Relaxed structures: Im-3m Li(100) on R-3m MgCN2(01-12)

4 cells of Li(100) on 3 of MgCN2(01-12), with [01-1] along [01-1-1]; the film is strained by +3.1% and −1.0% in the plane and −1.2% along its normal. The learned potential PET-MAD placed the film on the substrate, for up to three pairs of terminations. DFT then relaxed up to 6 Å on each side of the interface, with the rest of the substrate held and the rest of the film rigid, and the same atoms of each slab alone.

The strained slab of Im-3m Li(100) alone (Li28), relaxed in r2SCAN+rVV10:
28
Lattice="0 5.0642 0 -9.7286 0 0 0 0 24" pbc="T T F"
Li -7.301 1.842 6.631
Li -2.43 1.842 6.632
Li -4.865 4.375 6.628
Li -0.002 4.374 6.635
Li -4.865 1.842 8.492
Li 0 1.841 8.497
Li -7.295 4.373 8.494
Li -2.435 4.373 8.495
Li -7.294 1.84 10.23
Li -2.433 1.84 10.23
Li -4.863 4.373 10.23
Li 0.001 4.372 10.229
Li -9.726 1.839 11.995
Li -4.862 1.839 11.995
Li -7.294 4.371 11.995
Li -2.43 4.371 11.995
Li -7.297 1.842 13.66
Li -2.433 1.842 13.66
Li -4.865 4.374 13.66
Li 0 4.374 13.66
Li -4.865 1.847 15.306
Li -0.001 1.847 15.306
Li -7.297 4.379 15.306
Li -2.433 4.379 15.306
Li -7.301 1.849 17.132
Li -2.436 1.849 17.132
Li -4.868 4.382 17.132
Li -0.004 4.382 17.132
